Relaxed structures from a DFT study of AlN (P63mc); wurtzite structure, in shear on (10-11) along [-12-10]

They can include metastable forms, forms that only their symmetry keeps from distorting, and reference structures, such as a clean host or a free molecule. Many lattices were held, and may come from another functional.

The crystal (2 Al and 2 N atoms), relaxed in r2SCAN with its shear strain held at 1.4% and its other strains free:
4
Lattice="-1.5197 -1.279 2.3659 3.104 0 0 0.0358 4.3768 2.3659" pbc="T T T"
N 1.584 1.234 1.686
Al 0.036 1.326 2.755
Al 1.599 3.94 3.149
N 0.048 2.996 3.658

The crystal (2 Al and 2 N atoms), relaxed in r2SCAN with its shear strain held at 3.5% and its other strains free:
4
Lattice="-1.4696 -1.282 2.3665 3.1013 0 0 0.089 4.3761 2.3665" pbc="T T T"
N 1.63 1.233 1.684
Al 0.091 1.323 2.756
Al 1.668 3.939 3.15
N 0.12 2.992 3.661

The crystal (2 Al and 2 N atoms), relaxed in r2SCAN with its shear strain held at 7% and its other strains free:
4
Lattice="-1.3831 -1.2919 2.3693 3.091 0 0 0.1766 4.3735 2.3693" pbc="T T T"
N 1.703 1.232 1.679
Al 0.181 1.315 2.761
Al 1.779 3.933 3.153
N 0.238 2.981 3.67

The crystal (2 Al and 2 N atoms), relaxed in r2SCAN with its shear strain held at 10.5% and its other strains free:
4
Lattice="-1.2924 -1.308 2.3729 3.0745 0 0 0.2606 4.3699 2.3729" pbc="T T T"
N 1.774 1.228 1.672
Al 0.271 1.302 2.769
Al 1.884 3.925 3.156
N 0.354 2.964 3.684

The crystal (2 Al and 2 N atoms), relaxed in r2SCAN with its shear strain held at 14% and its other strains free:
4
Lattice="-1.1986 -1.329 2.3775 3.0526 0 0 0.3431 4.3623 2.3775" pbc="T T T"
N 1.84 1.224 1.661
Al 0.36 1.283 2.779
Al 1.985 3.911 3.16
N 0.468 2.938 3.703

The crystal (2 Al and 2 N atoms), relaxed in r2SCAN with its shear strain held at 17.5% and its other strains free:
4
Lattice="-1.0998 -1.3518 2.3824 3.0271 0 0 0.4146 4.3516 2.3824" pbc="T T T"
N 1.903 1.219 1.649
Al 0.446 1.26 2.789
Al 2.075 3.894 3.164
N 0.573 2.908 3.725

The crystal (2 Al and 2 N atoms), relaxed in r2SCAN with its shear strain held at 21% and its other strains free:
4
Lattice="-0.9936 -1.3751 2.3879 2.9975 0 0 0.468 4.3363 2.3879" pbc="T T T"
N 1.958 1.213 1.637
Al 0.526 1.233 2.802
Al 2.149 3.874 3.165
N 0.663 2.873 3.749

The crystal (2 Al and 2 N atoms), relaxed in r2SCAN with its shear strain held at 28% and its other strains free:
4
Lattice="-0.7296 -1.4201 2.4029 2.9249 0 0 0.4208 4.2468 2.4029" pbc="T T T"
N 2.021 1.199 1.618
Al 0.626 1.132 2.835
Al 2.176 3.771 3.151
N 0.726 2.754 3.82

The crystal (2 Al and 2 N atoms), relaxed in r2SCAN with its shear strain held at 26.25% and its other strains free:
4
Lattice="-0.8081 -1.4088 2.3987 2.9464 0 0 0.4696 4.2845 2.3987" pbc="T T T"
N 2.016 1.203 1.621
Al 0.616 1.171 2.826
Al 2.199 3.812 3.159
N 0.74 2.797 3.798

The crystal (2 Al and 2 N atoms), relaxed in r2SCAN with its shear strain held at 24.5% and its other strains free:
4
Lattice="-0.875 -1.3989 2.3946 2.9644 0 0 0.485 4.3065 2.3946" pbc="T T T"
N 2.001 1.206 1.625
Al 0.592 1.194 2.817
Al 2.195 3.837 3.162
N 0.727 2.825 3.78

The crystal (2 Al and 2 N atoms), relaxed in PBEsol with its shear strain held at 1.4% and its other strains free:
4
Lattice="-1.5243 -1.2841 2.3724 3.1135 0 0 0.0357 4.3837 2.3724" pbc="T T T"
N 1.589 1.236 1.691
Al 0.036 1.325 2.762
Al 1.604 3.945 3.157
N 0.048 2.999 3.668

The crystal (2 Al and 2 N atoms), relaxed in PBEsol with its shear strain held at 3.5% and its other strains free:
4
Lattice="-1.4739 -1.2873 2.3731 3.1104 0 0 0.0889 4.3829 2.3731" pbc="T T T"
N 1.635 1.235 1.689
Al 0.09 1.322 2.763
Al 1.673 3.943 3.158
N 0.12 2.996 3.671

The crystal (2 Al and 2 N atoms), relaxed in PBEsol with its shear strain held at 7% and its other strains free:
4
Lattice="-1.3867 -1.2989 2.3753 3.0994 0 0 0.1764 4.3808 2.3753" pbc="T T T"
N 1.71 1.233 1.683
Al 0.181 1.313 2.768
Al 1.783 3.937 3.16
N 0.238 2.983 3.68

The crystal (2 Al and 2 N atoms), relaxed in PBEsol with its shear strain held at 10.5% and its other strains free:
4
Lattice="-1.2953 -1.3152 2.3791 3.0823 0 0 0.26 4.3762 2.3791" pbc="T T T"
N 1.781 1.229 1.676
Al 0.27 1.299 2.776
Al 1.887 3.929 3.163
N 0.352 2.965 3.694

The crystal (2 Al and 2 N atoms), relaxed in PBEsol with its shear strain held at 14% and its other strains free:
4
Lattice="-1.2002 -1.3354 2.3842 3.0595 0 0 0.3406 4.3677 2.3842" pbc="T T T"
N 1.848 1.225 1.664
Al 0.358 1.281 2.786
Al 1.987 3.914 3.169
N 0.464 2.938 3.716

The crystal (2 Al and 2 N atoms), relaxed in PBEsol with its shear strain held at 17.5% and its other strains free:
4
Lattice="-1.0993 -1.3611 2.3884 3.0322 0 0 0.4094 4.3561 2.3884" pbc="T T T"
N 1.91 1.219 1.651
Al 0.443 1.255 2.796
Al 2.074 3.895 3.17
N 0.567 2.905 3.737

The crystal (2 Al and 2 N atoms), relaxed in PBEsol with its shear strain held at 21% and its other strains free:
4
Lattice="-0.9905 -1.3852 2.394 3.0016 0 0 0.4568 4.3369 2.394" pbc="T T T"
N 1.964 1.213 1.639
Al 0.52 1.224 2.809
Al 2.144 3.87 3.171
N 0.653 2.866 3.763

The crystal (2 Al and 2 N atoms), relaxed in PBEsol with its shear strain held at 28% and its other strains free:
4
Lattice="-0.7042 -1.4323 2.4109 2.9236 0 0 0.3451 4.2128 2.4109" pbc="T T T"
N 2.009 1.196 1.622
Al 0.595 1.094 2.846
Al 2.121 3.731 3.149
N 0.664 2.717 3.844

The crystal (2 Al and 2 N atoms), relaxed in PBEsol with its shear strain held at 26.25% and its other strains free:
4
Lattice="-0.7926 -1.4206 2.4055 2.9476 0 0 0.4227 4.2687 2.4055" pbc="T T T"
N 2.012 1.201 1.624
Al 0.596 1.147 2.834
Al 2.166 3.79 3.161
N 0.701 2.776 3.817

The crystal (2 Al and 2 N atoms), relaxed in PBEsol with its shear strain held at 24.5% and its other strains free:
4
Lattice="-0.8648 -1.4101 2.4012 2.9667 0 0 0.4536 4.2989 2.4012" pbc="T T T"
N 2.002 1.206 1.628
Al 0.578 1.178 2.825
Al 2.173 3.824 3.166
N 0.7 2.811 3.796

The crystal (2 Al and 2 N atoms), relaxed in PBEsol with its shear strain held at 23.63% and its other strains free:
4
Lattice="-0.8983 -1.4041 2.3991 2.9757 0 0 0.4615 4.3105 2.3991" pbc="T T T"
N 1.994 1.208 1.63
Al 0.566 1.191 2.821
Al 2.172 3.837 3.168
N 0.694 2.827 3.787

The crystal (2 Al and 2 N atoms), relaxed in RPBE with its shear strain held at 1.4% and its other strains free:
4
Lattice="-1.5397 -1.2951 2.3975 3.1448 0 0 0.0365 4.4386 2.3975" pbc="T T T"
N 1.605 1.252 1.708
Al 0.037 1.346 2.792
Al 1.62 3.997 3.191
N 0.049 3.039 3.707

The crystal (2 Al and 2 N atoms), relaxed in RPBE with its shear strain held at 3.5% and its other strains free:
4
Lattice="-1.4891 -1.2981 2.3982 3.1421 0 0 0.0905 4.438 2.3982" pbc="T T T"
N 1.651 1.251 1.706
Al 0.093 1.344 2.793
Al 1.69 3.995 3.192
N 0.122 3.036 3.709

The crystal (2 Al and 2 N atoms), relaxed in RPBE with its shear strain held at 7% and its other strains free:
4
Lattice="-1.4016 -1.3091 2.4002 3.1316 0 0 0.18 4.4364 2.4002" pbc="T T T"
N 1.726 1.249 1.701
Al 0.185 1.335 2.797
Al 1.802 3.991 3.194
N 0.242 3.025 3.718

The crystal (2 Al and 2 N atoms), relaxed in RPBE with its shear strain held at 10.5% and its other strains free:
4
Lattice="-1.3101 -1.3244 2.4042 3.1152 0 0 0.2661 4.4326 2.4042" pbc="T T T"
N 1.798 1.246 1.694
Al 0.277 1.323 2.806
Al 1.909 3.983 3.198
N 0.359 3.007 3.732

The crystal (2 Al and 2 N atoms), relaxed in RPBE with its shear strain held at 14% and its other strains free:
4
Lattice="-1.2153 -1.3433 2.4094 3.0936 0 0 0.3496 4.4256 2.4094" pbc="T T T"
N 1.866 1.242 1.683
Al 0.368 1.306 2.815
Al 2.011 3.97 3.204
N 0.474 2.983 3.753

The crystal (2 Al and 2 N atoms), relaxed in RPBE with its shear strain held at 17.5% and its other strains free:
4
Lattice="-1.1158 -1.3692 2.4145 3.066 0 0 0.4274 4.4171 2.4145" pbc="T T T"
N 1.93 1.237 1.669
Al 0.458 1.283 2.827
Al 2.105 3.954 3.208
N 0.585 2.952 3.775

The crystal (2 Al and 2 N atoms), relaxed in RPBE with its shear strain held at 21% and its other strains free:
4
Lattice="-1.0099 -1.3912 2.4193 3.0378 0 0 0.4842 4.4028 2.4193" pbc="T T T"
N 1.987 1.231 1.656
Al 0.539 1.258 2.839
Al 2.184 3.935 3.209
N 0.679 2.919 3.797

The crystal (2 Al and 2 N atoms), relaxed in RPBE with its shear strain held at 28% and its other strains free:
4
Lattice="-0.7492 -1.4345 2.4339 2.9658 0 0 0.4569 4.326 2.4339" pbc="T T T"
N 2.056 1.219 1.636
Al 0.648 1.168 2.872
Al 2.228 3.847 3.197
N 0.759 2.811 3.865

The crystal (2 Al and 2 N atoms), relaxed in RPBE with its shear strain held at 24.5% and its other strains free:
4
Lattice="-0.8907 -1.414 2.4261 3.004 0 0 0.5049 4.3766 2.4261" pbc="T T T"
N 2.031 1.225 1.644
Al 0.607 1.222 2.854
Al 2.233 3.903 3.207
N 0.746 2.875 3.828
